Relaxed crystal structures

PuRh (Cmcm), relaxed in r2SCAN:
{"group": "Cmcm", "cell": {"a": 3.828, "b": 11.33, "c": 3.93}, "sites": [["Pu", "4c", 0, 0.135, 0.25], ["Rh", "4c", 0, 0.4066, 0.25]]}
